Relaxed structures from a DFT study of SiF4 adsorbed on Ir(111)

They can include metastable forms and reference structures, such as a clean host or a free molecule. Learned potentials proposed many of the starting structures, and made any amorphous part.

A slab (F4Ir96Si), relaxed in rev-vdW-DF2 with the first 64 atoms held:
101
Lattice="10.9144 0 0 -5.4572 9.4522 0 0 0 30" pbc="T T F"
Ir 1.364 0.788 6
Ir 4.093 0.788 6
Ir 6.822 0.788 6
Ir 9.55 0.788 6
Ir 0 3.151 6
Ir 2.729 3.151 6
Ir 5.457 3.151 6
Ir 8.186 3.151 6
Ir -1.364 5.514 6
Ir 1.364 5.514 6
Ir 4.093 5.514 6
Ir 6.822 5.514 6
Ir -2.729 7.877 6
Ir 0 7.877 6
Ir 2.729 7.877 6
Ir 5.457 7.877 6
Ir 0 0 8.228
Ir 2.729 0 8.228
Ir 5.457 0 8.228
Ir 8.186 0 8.228
Ir -1.364 2.363 8.228
Ir 1.364 2.363 8.228
Ir 4.093 2.363 8.228
Ir 6.822 2.363 8.228
Ir -2.729 4.726 8.228
Ir 0 4.726 8.228
Ir 2.729 4.726 8.228
Ir 5.457 4.726 8.228
Ir -4.093 7.089 8.228
Ir -1.364 7.089 8.228
Ir 1.364 7.089 8.228
Ir 4.093 7.089 8.228
Ir 0 1.575 10.456
Ir 2.729 1.575 10.456
Ir 5.457 1.575 10.456
Ir 8.186 1.575 10.456
Ir -1.364 3.938 10.456
Ir 1.364 3.938 10.456
Ir 4.093 3.938 10.456
Ir 6.822 3.938 10.456
Ir -2.729 6.301 10.456
Ir 0 6.301 10.456
Ir 2.729 6.301 10.456
Ir 5.457 6.301 10.456
Ir -4.093 8.665 10.456
Ir -1.364 8.665 10.456
Ir 1.364 8.665 10.456
Ir 4.093 8.665 10.456
Ir 1.364 0.788 12.684
Ir 4.093 0.788 12.684
Ir 6.822 0.788 12.684
Ir 9.55 0.788 12.684
Ir 0 3.151 12.684
Ir 2.729 3.151 12.684
Ir 5.457 3.151 12.684
Ir 8.186 3.151 12.684
Ir -1.364 5.514 12.684
Ir 1.364 5.514 12.684
Ir 4.093 5.514 12.684
Ir 6.822 5.514 12.684
Ir -2.729 7.877 12.684
Ir 0 7.877 12.684
Ir 2.729 7.877 12.684
Ir 5.457 7.877 12.684
Ir -1.36 2.36 14.902
Ir 1.368 2.36 14.902
Ir 4.097 2.361 14.903
Ir 6.826 2.361 14.903
Ir -2.725 4.724 14.902
Ir 0.004 4.724 14.904
Ir 2.733 4.724 14.902
Ir 5.461 4.724 14.903
Ir -4.089 7.087 14.903
Ir -1.361 7.087 14.902
Ir 1.369 7.087 14.902
Ir 4.097 7.087 14.903
Ir -5.453 9.449 14.903
Ir -2.725 9.45 14.903
Ir 0.004 9.45 14.903
Ir 2.733 9.45 14.903
Ir 0.013 1.567 17.085
Ir 2.741 1.568 17.085
Ir 5.47 1.568 17.085
Ir 8.198 1.568 17.085
Ir -1.353 3.93 17.084
Ir 1.378 3.93 17.084
Ir 4.106 3.931 17.085
Ir 6.834 3.931 17.085
Ir -2.717 6.294 17.085
Ir 0.013 6.295 17.084
Ir 2.742 6.294 17.085
Ir 5.47 6.294 17.085
Ir -4.08 8.657 17.085
Ir -1.351 8.657 17.085
Ir 1.377 8.657 17.085
Ir 4.106 8.657 17.085
F -1.281 3.97 20.471
F 1.296 3.964 20.47
F 0.013 6.198 20.474
Si 0.01 4.71 20.988
F 0.01 4.707 22.561

A slab (F4Ir96Si), relaxed in rev-vdW-DF2 with the first 64 atoms held:
101
Lattice="10.9144 0 0 -5.4572 9.4522 0 0 0 30" pbc="T T F"
Ir 1.364 0.788 6
Ir 4.093 0.788 6
Ir 6.822 0.788 6
Ir 9.55 0.788 6
Ir 0 3.151 6
Ir 2.729 3.151 6
Ir 5.457 3.151 6
Ir 8.186 3.151 6
Ir -1.364 5.514 6
Ir 1.364 5.514 6
Ir 4.093 5.514 6
Ir 6.822 5.514 6
Ir -2.729 7.877 6
Ir 0 7.877 6
Ir 2.729 7.877 6
Ir 5.457 7.877 6
Ir 0 0 8.228
Ir 2.729 0 8.228
Ir 5.457 0 8.228
Ir 8.186 0 8.228
Ir -1.364 2.363 8.228
Ir 1.364 2.363 8.228
Ir 4.093 2.363 8.228
Ir 6.822 2.363 8.228
Ir -2.729 4.726 8.228
Ir 0 4.726 8.228
Ir 2.729 4.726 8.228
Ir 5.457 4.726 8.228
Ir -4.093 7.089 8.228
Ir -1.364 7.089 8.228
Ir 1.364 7.089 8.228
Ir 4.093 7.089 8.228
Ir 0 1.575 10.456
Ir 2.729 1.575 10.456
Ir 5.457 1.575 10.456
Ir 8.186 1.575 10.456
Ir -1.364 3.938 10.456
Ir 1.364 3.938 10.456
Ir 4.093 3.938 10.456
Ir 6.822 3.938 10.456
Ir -2.729 6.301 10.456
Ir 0 6.301 10.456
Ir 2.729 6.301 10.456
Ir 5.457 6.301 10.456
Ir -4.093 8.665 10.456
Ir -1.364 8.665 10.456
Ir 1.364 8.665 10.456
Ir 4.093 8.665 10.456
Ir 1.364 0.788 12.684
Ir 4.093 0.788 12.684
Ir 6.822 0.788 12.684
Ir 9.55 0.788 12.684
Ir 0 3.151 12.684
Ir 2.729 3.151 12.684
Ir 5.457 3.151 12.684
Ir 8.186 3.151 12.684
Ir -1.364 5.514 12.684
Ir 1.364 5.514 12.684
Ir 4.093 5.514 12.684
Ir 6.822 5.514 12.684
Ir -2.729 7.877 12.684
Ir 0 7.877 12.684
Ir 2.729 7.877 12.684
Ir 5.457 7.877 12.684
Ir -1.36 2.361 14.903
Ir 1.368 2.361 14.903
Ir 4.097 2.36 14.902
Ir 6.826 2.361 14.903
Ir -2.724 4.724 14.903
Ir 0.004 4.724 14.903
Ir 2.733 4.724 14.903
Ir 5.461 4.724 14.903
Ir -4.088 7.087 14.902
Ir -1.36 7.087 14.903
Ir 1.368 7.087 14.902
Ir 4.097 7.087 14.903
Ir -5.453 9.45 14.903
Ir -2.725 9.45 14.903
Ir 0.004 9.45 14.903
Ir 2.732 9.45 14.903
Ir 0.013 1.568 17.085
Ir 2.741 1.568 17.085
Ir 5.47 1.568 17.085
Ir 8.198 1.568 17.085
Ir -1.352 3.931 17.085
Ir 1.376 3.931 17.085
Ir 4.106 3.93 17.084
Ir 6.835 3.931 17.085
Ir -2.716 6.294 17.085
Ir 0.013 6.294 17.085
Ir 2.74 6.295 17.084
Ir 5.471 6.295 17.084
Ir -4.08 8.657 17.085
Ir -1.352 8.657 17.085
Ir 1.377 8.657 17.085
Ir 4.106 8.658 17.085
F 4.132 4.041 20.469
F 2.846 6.274 20.47
F 5.424 6.271 20.462
Si 4.136 5.529 20.984
F 4.14 5.531 22.557

A slab (F4Ir96Si), relaxed in rev-vdW-DF2 with the first 64 atoms held:
101
Lattice="10.9144 0 0 -5.4572 9.4522 0 0 0 30" pbc="T T F"
Ir 1.364 0.788 6
Ir 4.093 0.788 6
Ir 6.822 0.788 6
Ir 9.55 0.788 6
Ir 0 3.151 6
Ir 2.729 3.151 6
Ir 5.457 3.151 6
Ir 8.186 3.151 6
Ir -1.364 5.514 6
Ir 1.364 5.514 6
Ir 4.093 5.514 6
Ir 6.822 5.514 6
Ir -2.729 7.877 6
Ir 0 7.877 6
Ir 2.729 7.877 6
Ir 5.457 7.877 6
Ir 0 0 8.228
Ir 2.729 0 8.228
Ir 5.457 0 8.228
Ir 8.186 0 8.228
Ir -1.364 2.363 8.228
Ir 1.364 2.363 8.228
Ir 4.093 2.363 8.228
Ir 6.822 2.363 8.228
Ir -2.729 4.726 8.228
Ir 0 4.726 8.228
Ir 2.729 4.726 8.228
Ir 5.457 4.726 8.228
Ir -4.093 7.089 8.228
Ir -1.364 7.089 8.228
Ir 1.364 7.089 8.228
Ir 4.093 7.089 8.228
Ir 0 1.575 10.456
Ir 2.729 1.575 10.456
Ir 5.457 1.575 10.456
Ir 8.186 1.575 10.456
Ir -1.364 3.938 10.456
Ir 1.364 3.938 10.456
Ir 4.093 3.938 10.456
Ir 6.822 3.938 10.456
Ir -2.729 6.301 10.456
Ir 0 6.301 10.456
Ir 2.729 6.301 10.456
Ir 5.457 6.301 10.456
Ir -4.093 8.665 10.456
Ir -1.364 8.665 10.456
Ir 1.364 8.665 10.456
Ir 4.093 8.665 10.456
Ir 1.364 0.788 12.684
Ir 4.093 0.788 12.684
Ir 6.822 0.788 12.684
Ir 9.55 0.788 12.684
Ir 0 3.151 12.684
Ir 2.729 3.151 12.684
Ir 5.457 3.151 12.684
Ir 8.186 3.151 12.684
Ir -1.364 5.514 12.684
Ir 1.364 5.514 12.684
Ir 4.093 5.514 12.684
Ir 6.822 5.514 12.684
Ir -2.729 7.877 12.684
Ir 0 7.877 12.684
Ir 2.729 7.877 12.684
Ir 5.457 7.877 12.684
Ir -1.36 2.361 14.903
Ir 1.368 2.361 14.903
Ir 4.097 2.36 14.902
Ir 6.826 2.361 14.903
Ir -2.724 4.724 14.903
Ir 0.004 4.724 14.903
Ir 2.733 4.724 14.903
Ir 5.461 4.724 14.904
Ir -4.088 7.087 14.902
Ir -1.36 7.087 14.903
Ir 1.368 7.087 14.902
Ir 4.097 7.087 14.904
Ir -5.453 9.45 14.903
Ir -2.725 9.45 14.903
Ir 0.004 9.45 14.903
Ir 2.732 9.45 14.903
Ir 0.013 1.568 17.085
Ir 2.741 1.568 17.085
Ir 5.47 1.568 17.085
Ir 8.198 1.568 17.085
Ir -1.352 3.931 17.085
Ir 1.376 3.931 17.085
Ir 4.106 3.93 17.084
Ir 6.835 3.931 17.085
Ir -2.716 6.294 17.085
Ir 0.012 6.294 17.085
Ir 2.74 6.295 17.084
Ir 5.471 6.295 17.084
Ir -4.08 8.657 17.085
Ir -1.352 8.657 17.085
Ir 1.377 8.657 17.085
Ir 4.106 8.658 17.085
F 4.099 3.995 20.459
F 2.812 6.228 20.47
F 5.389 6.227 20.469
Si 4.1 5.481 20.983
F 4.1 5.473 22.556

A slab (F4Ir96Si), relaxed in rev-vdW-DF2 with the first 64 atoms held:
101
Lattice="10.9144 0 0 -5.4572 9.4522 0 0 0 30" pbc="T T F"
Ir 1.364 0.788 6
Ir 4.093 0.788 6
Ir 6.822 0.788 6
Ir 9.55 0.788 6
Ir 0 3.151 6
Ir 2.729 3.151 6
Ir 5.457 3.151 6
Ir 8.186 3.151 6
Ir -1.364 5.514 6
Ir 1.364 5.514 6
Ir 4.093 5.514 6
Ir 6.822 5.514 6
Ir -2.729 7.877 6
Ir 0 7.877 6
Ir 2.729 7.877 6
Ir 5.457 7.877 6
Ir 0 0 8.228
Ir 2.729 0 8.228
Ir 5.457 0 8.228
Ir 8.186 0 8.228
Ir -1.364 2.363 8.228
Ir 1.364 2.363 8.228
Ir 4.093 2.363 8.228
Ir 6.822 2.363 8.228
Ir -2.729 4.726 8.228
Ir 0 4.726 8.228
Ir 2.729 4.726 8.228
Ir 5.457 4.726 8.228
Ir -4.093 7.089 8.228
Ir -1.364 7.089 8.228
Ir 1.364 7.089 8.228
Ir 4.093 7.089 8.228
Ir 0 1.575 10.456
Ir 2.729 1.575 10.456
Ir 5.457 1.575 10.456
Ir 8.186 1.575 10.456
Ir -1.364 3.938 10.456
Ir 1.364 3.938 10.456
Ir 4.093 3.938 10.456
Ir 6.822 3.938 10.456
Ir -2.729 6.301 10.456
Ir 0 6.301 10.456
Ir 2.729 6.301 10.456
Ir 5.457 6.301 10.456
Ir -4.093 8.665 10.456
Ir -1.364 8.665 10.456
Ir 1.364 8.665 10.456
Ir 4.093 8.665 10.456
Ir 1.364 0.788 12.684
Ir 4.093 0.788 12.684
Ir 6.822 0.788 12.684
Ir 9.55 0.788 12.684
Ir 0 3.151 12.684
Ir 2.729 3.151 12.684
Ir 5.457 3.151 12.684
Ir 8.186 3.151 12.684
Ir -1.364 5.514 12.684
Ir 1.364 5.514 12.684
Ir 4.093 5.514 12.684
Ir 6.822 5.514 12.684
Ir -2.729 7.877 12.684
Ir 0 7.877 12.684
Ir 2.729 7.877 12.684
Ir 5.457 7.877 12.684
Ir -1.36 2.361 14.903
Ir 1.368 2.361 14.903
Ir 4.097 2.361 14.903
Ir 6.825 2.361 14.903
Ir -2.725 4.724 14.902
Ir 0.004 4.724 14.903
Ir 2.733 4.724 14.902
Ir 5.461 4.724 14.903
Ir -4.089 7.087 14.903
Ir -1.36 7.087 14.903
Ir 1.368 7.087 14.903
Ir 4.097 7.087 14.903
Ir -5.453 9.449 14.902
Ir -2.725 9.45 14.903
Ir 0.004 9.45 14.903
Ir 2.732 9.45 14.903
Ir 0.013 1.567 17.084
Ir 2.742 1.568 17.085
Ir 5.47 1.568 17.085
Ir 8.198 1.568 17.085
Ir -1.353 3.932 17.084
Ir 1.378 3.932 17.084
Ir 4.106 3.931 17.085
Ir 6.834 3.931 17.085
Ir -2.716 6.294 17.085
Ir 0.013 6.295 17.085
Ir 2.741 6.294 17.085
Ir 5.47 6.294 17.085
Ir -4.08 8.657 17.085
Ir -1.352 8.657 17.085
Ir 1.377 8.657 17.085
Ir 4.105 8.657 17.085
F 0.015 1.643 20.465
F -1.263 3.882 20.473
F 1.314 3.869 20.465
Si 0.023 3.13 20.984
F 0.028 3.127 22.558

A slab (F4Ir96Si), relaxed in rev-vdW-DF2 with the first 64 atoms held:
101
Lattice="10.9144 0 0 -5.4572 9.4522 0 0 0 30" pbc="T T F"
Ir 1.364 0.788 6
Ir 4.093 0.788 6
Ir 6.822 0.788 6
Ir 9.55 0.788 6
Ir 0 3.151 6
Ir 2.729 3.151 6
Ir 5.457 3.151 6
Ir 8.186 3.151 6
Ir -1.364 5.514 6
Ir 1.364 5.514 6
Ir 4.093 5.514 6
Ir 6.822 5.514 6
Ir -2.729 7.877 6
Ir 0 7.877 6
Ir 2.729 7.877 6
Ir 5.457 7.877 6
Ir 0 0 8.228
Ir 2.729 0 8.228
Ir 5.457 0 8.228
Ir 8.186 0 8.228
Ir -1.364 2.363 8.228
Ir 1.364 2.363 8.228
Ir 4.093 2.363 8.228
Ir 6.822 2.363 8.228
Ir -2.729 4.726 8.228
Ir 0 4.726 8.228
Ir 2.729 4.726 8.228
Ir 5.457 4.726 8.228
Ir -4.093 7.089 8.228
Ir -1.364 7.089 8.228
Ir 1.364 7.089 8.228
Ir 4.093 7.089 8.228
Ir 0 1.575 10.456
Ir 2.729 1.575 10.456
Ir 5.457 1.575 10.456
Ir 8.186 1.575 10.456
Ir -1.364 3.938 10.456
Ir 1.364 3.938 10.456
Ir 4.093 3.938 10.456
Ir 6.822 3.938 10.456
Ir -2.729 6.301 10.456
Ir 0 6.301 10.456
Ir 2.729 6.301 10.456
Ir 5.457 6.301 10.456
Ir -4.093 8.665 10.456
Ir -1.364 8.665 10.456
Ir 1.364 8.665 10.456
Ir 4.093 8.665 10.456
Ir 1.364 0.788 12.684
Ir 4.093 0.788 12.684
Ir 6.822 0.788 12.684
Ir 9.55 0.788 12.684
Ir 0 3.151 12.684
Ir 2.729 3.151 12.684
Ir 5.457 3.151 12.684
Ir 8.186 3.151 12.684
Ir -1.364 5.514 12.684
Ir 1.364 5.514 12.684
Ir 4.093 5.514 12.684
Ir 6.822 5.514 12.684
Ir -2.729 7.877 12.684
Ir 0 7.877 12.684
Ir 2.729 7.877 12.684
Ir 5.457 7.877 12.684
Ir -1.36 2.361 14.904
Ir 1.368 2.361 14.903
Ir 4.097 2.361 14.903
Ir 6.825 2.361 14.903
Ir -2.725 4.724 14.903
Ir 0.004 4.724 14.902
Ir 2.733 4.724 14.903
Ir 5.461 4.724 14.902
Ir -4.089 7.087 14.903
Ir -1.36 7.087 14.903
Ir 1.368 7.087 14.903
Ir 4.097 7.087 14.903
Ir -5.453 9.45 14.903
Ir -2.725 9.45 14.903
Ir 0.004 9.45 14.903
Ir 2.732 9.449 14.902
Ir 0.013 1.568 17.085
Ir 2.741 1.568 17.085
Ir 5.469 1.568 17.085
Ir 8.198 1.567 17.084
Ir -1.351 3.932 17.084
Ir 1.377 3.931 17.085
Ir 4.105 3.931 17.085
Ir 6.833 3.932 17.084
Ir -2.716 6.295 17.085
Ir 0.013 6.294 17.085
Ir 2.741 6.294 17.085
Ir 5.47 6.294 17.085
Ir -4.08 8.657 17.085
Ir -1.352 8.657 17.085
Ir 1.377 8.657 17.085
Ir 4.106 8.657 17.085
F 8.113 1.64 20.458
F -1.458 3.84 20.477
F 6.88 3.904 20.46
Si 8.146 3.126 20.982
F 8.135 3.118 22.555
